Relaxed structures: P63/mmc Ti3Al(20-21) on F-43m CuI(110)

2 cells of Ti3Al(20-21) on 5 of CuI(110), with [1-210] along [001]; the film is strained by +4.3% and +0.8% in the plane and −2.0% along its normal. The learned potential PET-MAD placed the film on the substrate, for up to three pairs of terminations. DFT then relaxed up to 6 Å on each side of the interface, with the rest of the substrate held and the rest of the film rigid, and the same atoms of each slab alone.

The interface (24 Al, 45 Cu, 45 I and 72 Ti atoms), relaxed in r2SCAN+rVV10:
186
Lattice="0 5.9851 0 -21.1607 0 0 0 0 43.2" pbc="T T F"
I -19.061 1.431 6.57
I -14.829 1.431 6.57
I -10.597 1.431 6.57
I -6.365 1.431 6.57
I -2.132 1.431 6.57
Cu -16.947 0.667 7.762
Cu -12.714 0.667 7.762
Cu -8.482 0.667 7.762
Cu -4.25 0.667 7.762
Cu -0.018 0.667 7.762
Cu -19.023 2.717 8.753
Cu -14.791 2.717 8.753
Cu -10.559 2.717 8.753
Cu -6.327 2.717 8.753
Cu -2.095 2.717 8.753
I -21.147 4.346 8.885
I -16.915 4.346 8.885
I -12.683 4.346 8.885
I -8.451 4.346 8.885
I -4.219 4.346 8.885
Cu -21.155 5.941 10.886
Cu -16.922 5.941 10.886
Cu -12.69 5.941 10.886
Cu -8.458 5.941 10.886
Cu -4.226 5.941 10.886
I -19.04 1.448 11.008
I -14.808 1.448 11.008
I -10.576 1.448 11.008
I -6.344 1.448 11.008
I -2.112 1.448 11.008
Cu -19.045 2.993 13.082
Cu -14.813 2.993 13.082
Cu -10.58 2.993 13.082
Cu -6.348 2.993 13.082
Cu -2.116 2.993 13.082
I -16.928 4.489 13.082
I -12.696 4.489 13.082
I -8.464 4.489 13.082
I -4.232 4.489 13.082
I 0 4.489 13.082
Cu -16.928 0 15.198
Cu -12.696 0 15.198
Cu -8.464 0 15.198
Cu -4.232 0 15.198
Cu 0 0 15.198
I -19.045 1.496 15.198
I -14.813 1.496 15.198
I -10.58 1.496 15.198
I -6.348 1.496 15.198
I -2.116 1.496 15.198
Cu -19.045 2.993 17.314
Cu -14.813 2.993 17.314
Cu -10.58 2.993 17.314
Cu -6.348 2.993 17.314
Cu -2.116 2.993 17.314
I -16.928 4.489 17.314
I -12.696 4.489 17.314
I -8.464 4.489 17.314
I -4.232 4.489 17.314
I 0 4.489 17.314
Cu -0.127 0.191 19.23
Cu -4.136 0.125 19.333
I -19.023 1.416 19.334
Cu -16.824 0.021 19.408
Cu -12.748 0.002 19.42
I -10.609 1.483 19.406
I -6.395 1.452 19.37
Cu -8.515 5.956 19.434
I -14.793 1.56 19.516
I -2.135 1.694 19.577
Cu -6.487 3.321 21.074
Cu -19.183 3.06 21.251
I -17.017 4.378 21.436
I -4.293 4.546 21.364
I -21.146 4.679 21.375
Cu -10.558 2.99 21.488
I -12.69 4.441 21.524
I -8.595 4.63 21.653
Cu -14.81 3.015 21.916
Cu -2.121 3.271 22.028
I -10.79 1.24 23.544
I -19.474 1.817 23.546
I -6.355 2.219 23.5
I -15.396 0.986 23.552
I -2.938 0.816 23.826
Cu -0.489 3.909 23.846
Cu -16.015 4.1 23.885
Cu -13.594 3.952 24.073
Cu -2.987 3.888 24.238
Cu -8.697 5.351 24.409
Ti -17.455 1.118 25.551
Al -6.852 0.685 25.744
Ti -1.495 2.345 25.689
Ti -12.066 2.541 25.701
Ti -6.89 3.859 25.673
Ti -1.462 5.294 25.738
Ti -11.966 5.393 25.665
Ti -14.961 2.52 25.935
Al -17.315 4.014 25.859
Ti -4.428 2.332 25.959
Ti -20.111 3.749 26.036
Ti -4.424 5.242 26.038
Ti -14.912 5.388 25.981
Al -9.642 3.846 26.121
Al -20.225 0.76 26.171
Ti -9.705 0.831 26.299
Ti -13.198 0.935 27.724
Al -2.691 0.818 27.774
Ti -18.469 2.383 27.777
Ti -7.933 2.403 27.775
Ti -2.695 3.805 27.772
Al -13.269 3.91 27.773
Ti -18.45 5.499 27.767
Ti -7.949 5.239 27.884
Ti -5.506 0.829 28.124
Al -16.059 0.919 28.069
Al -5.518 3.801 28.127
Ti -0.279 2.268 28.159
Ti -10.861 2.449 28.217
Ti -16.024 3.874 28.242
Ti -10.852 5.238 28.239
Ti -0.27 5.281 28.206
Al -19.742 0.842 29.927
Ti -9.153 0.819 29.897
Ti -14.412 2.315 29.911
Ti -3.848 2.357 29.893
Ti -19.728 3.847 29.897
Ti -3.848 5.251 29.884
Ti -14.407 5.451 29.888
Al -9.147 3.821 29.985
Ti -1.421 0.816 30.345
Al -12.001 0.857 30.314
Ti -17.31 2.267 30.323
Ti -6.731 2.382 30.324
Al -1.422 3.805 30.311
Ti -17.303 5.402 30.326
Ti -12.009 3.849 30.37
Ti -6.724 5.277 30.357
Ti -5.029 0.836 32.044
Ti -10.307 2.283 32.042
Ti -20.877 2.393 32.04
Ti -15.61 3.828 32.044
Ti -20.887 5.276 32.042
Ti -10.296 5.385 32.04
Al -15.619 0.837 32.084
Al -5.039 3.83 32.084
Al -7.883 0.84 32.425
Al -18.463 3.832 32.425
Ti -18.462 0.84 32.486
Ti -13.198 2.286 32.49
Ti -2.614 2.383 32.49
Ti -7.881 3.832 32.486
Ti -2.618 5.278 32.49
Ti -13.194 5.376 32.49
Al -11.507 0.84 34.211
Ti -0.931 0.837 34.158
Ti -6.184 2.275 34.175
Ti -16.762 2.393 34.177
Ti -11.512 3.829 34.158
Al -0.927 3.833 34.211
Ti -16.764 5.267 34.175
Ti -6.182 5.385 34.177
Al -3.76 0.84 34.596
Al -14.34 3.833 34.596
Ti -14.402 0.841 34.651
Ti -9.079 2.272 34.653
Ti -19.657 2.399 34.653
Ti -3.821 3.833 34.651
Ti -19.66 5.264 34.653
Ti -9.077 5.392 34.653
Ti -17.915 0.839 36.227
Ti -7.335 3.832 36.227
Ti -12.645 2.317 36.262
Ti -2.064 2.351 36.262
Ti -12.645 5.344 36.262
Ti -2.064 5.31 36.262
Al -7.36 0.841 36.352
Al -17.94 3.833 36.352
Al -20.886 0.84 36.659
Ti -10.257 0.841 36.672
Ti -4.978 2.302 36.677
Ti -15.557 2.372 36.68
Ti -20.837 3.833 36.672
Al -10.305 3.832 36.659
Ti -15.559 5.295 36.677
Ti -4.977 5.365 36.68

The strained slab of P63/mmc Ti3Al(20-21) alone (24 Al and 72 Ti atoms), relaxed in r2SCAN+rVV10:
96
Lattice="0 5.9851 0 -21.1607 0 0 0 0 24" pbc="T T F"
Ti -17.387 0.835 6.473
Al -6.709 0.835 6.487
Ti -1.441 2.298 6.507
Ti -12.022 2.365 6.507
Al -17.289 3.828 6.487
Ti -6.806 3.828 6.473
Ti -12.022 5.29 6.507
Ti -1.442 5.358 6.507
Al -20.243 0.835 6.828
Al -9.662 3.828 6.828
Ti -15.005 2.279 6.908
Ti -4.424 2.383 6.908
Ti -4.424 5.272 6.908
Ti -15.004 5.376 6.908
Ti -9.689 0.835 7.004
Ti -20.269 3.827 7.004
Ti -13.215 0.835 8.544
Ti -18.511 2.253 8.535
Ti -7.931 2.41 8.535
Ti -2.635 3.828 8.544
Ti -7.931 5.246 8.535
Ti -18.511 5.403 8.535
Al -2.698 0.835 8.556
Al -13.278 3.828 8.556
Al -16.098 0.835 8.963
Ti -5.505 0.835 9.008
Ti -0.283 2.253 9.007
Ti -10.864 2.41 9.006
Ti -16.085 3.828 9.008
Al -5.518 3.827 8.963
Ti -10.863 5.246 9.007
Ti -0.283 5.402 9.006
Al -19.733 0.835 10.744
Ti -9.155 0.837 10.672
Ti -14.414 2.273 10.696
Ti -3.833 2.389 10.696
Ti -19.736 3.829 10.672
Al -9.153 3.828 10.744
Ti -3.834 5.266 10.696
Ti -14.413 5.381 10.696
Al -11.998 0.835 11.113
Ti -17.32 2.269 11.136
Ti -6.738 2.393 11.136
Al -1.418 3.828 11.113
Ti -6.74 5.261 11.136
Ti -17.319 5.386 11.136
Ti -1.426 0.836 11.161
Ti -12.006 3.829 11.161
Ti -5.03 0.832 12.84
Ti -10.307 2.279 12.838
Ti -20.877 2.389 12.835
Ti -15.61 3.824 12.84
Ti -20.887 5.272 12.838
Ti -10.297 5.381 12.835
Al -15.619 0.833 12.88
Al -5.039 3.826 12.88
Al -7.883 0.836 13.221
Al -18.463 3.829 13.221
Ti -18.462 0.836 13.282
Ti -13.198 2.282 13.286
Ti -2.614 2.38 13.286
Ti -7.881 3.829 13.282
Ti -2.618 5.275 13.286
Ti -13.194 5.372 13.286
Al -11.508 0.836 15.006
Ti -0.931 0.833 14.953
Ti -6.184 2.271 14.97
Ti -16.762 2.389 14.973
Ti -11.512 3.825 14.953
Al -0.927 3.829 15.006
Ti -16.764 5.263 14.97
Ti -6.182 5.382 14.973
Ti -14.402 0.837 15.447
Al -3.76 0.836 15.391
Ti -9.079 2.268 15.448
Ti -19.657 2.396 15.448
Al -14.34 3.829 15.391
Ti -3.822 3.829 15.447
Ti -19.66 5.261 15.448
Ti -9.077 5.388 15.448
Ti -17.915 0.835 17.023
Ti -7.335 3.828 17.023
Al -7.36 0.837 17.147
Ti -12.645 2.313 17.057
Ti -2.064 2.347 17.058
Al -17.941 3.829 17.147
Ti -12.645 5.34 17.058
Ti -2.064 5.306 17.057
Al -20.886 0.836 17.455
Ti -10.257 0.837 17.468
Ti -4.978 2.299 17.473
Ti -15.557 2.369 17.476
Ti -20.837 3.829 17.468
Al -10.306 3.829 17.455
Ti -15.559 5.291 17.473
Ti -4.977 5.361 17.476
